Relaxed crystal structures

SrCa3Mn2O8 (P4mm), relaxed in r2SCAN+U:
{"group": "P4mm", "cell": {"a": 3.717, "c": 11.996}, "sites": [["Sr", "1a", 0, 0, 0], ["Ca", "1a", 0, 0, 0.2929], ["Ca", "1b", 0.5, 0.5, 0.4995], ["Ca", "1b", 0.5, 0.5, 0.786], ["Mn", "1a", 0, 0, 0.6413], ["Mn", "1b", 0.5, 0.5, 0.1515], ["O", "1a", 0, 0, 0.4817], ["O", "1a", 0, 0, 0.8003], ["O", "1b", 0.5, 0.5, 0.3108], ["O", "1b", 0.5, 0.5, 0.9857], ["O", "2c", 0.5, 0, 0.1535], ["O", "2c", 0.5, 0, 0.6422]]}

Ca5Mn2O8 (Immm), relaxed in r2SCAN+U:
{"group": "Immm", "cell": {"a": 6.518, "b": 6.629, "c": 9.256}, "sites": [["Mn", "2a", 0, 0, 0], ["Mn", "2b", 0.5, 0, 0], ["Ca", "2d", 0, 0.5, 0], ["Ca", "8k", 0.25, 0.25, 0.25], ["O", "4j", 0.5, 0, 0.2465], ["O", "4i", 0, 0, 0.2114], ["O", "8n", 0.2164, 0.2077, 0]]}

Sr2Ca2Mn3O9 (Imm2), relaxed in r2SCAN+U:
{"group": "Imm2", "cell": {"a": 5.493, "b": 7.757, "c": 9.306}, "sites": [["Mn", "2a", 0, 0, 0], ["Mn", "4d", 0, 0.3334, -0.0032], ["Ca", "2a", 0, 0, 0.353], ["Ca", "2b", 0, 0.5, 0.3033], ["Sr", "4d", 0, 0.2509, 0.6629], ["O", "4d", 0, 0.1979, 0.1607], ["O", "8e", 0.2394, 0.1978, 0.917], ["O", "2b", 0, 0.5, 0.8351], ["O", "4c", 0.7354, 0, 0.5782]]}
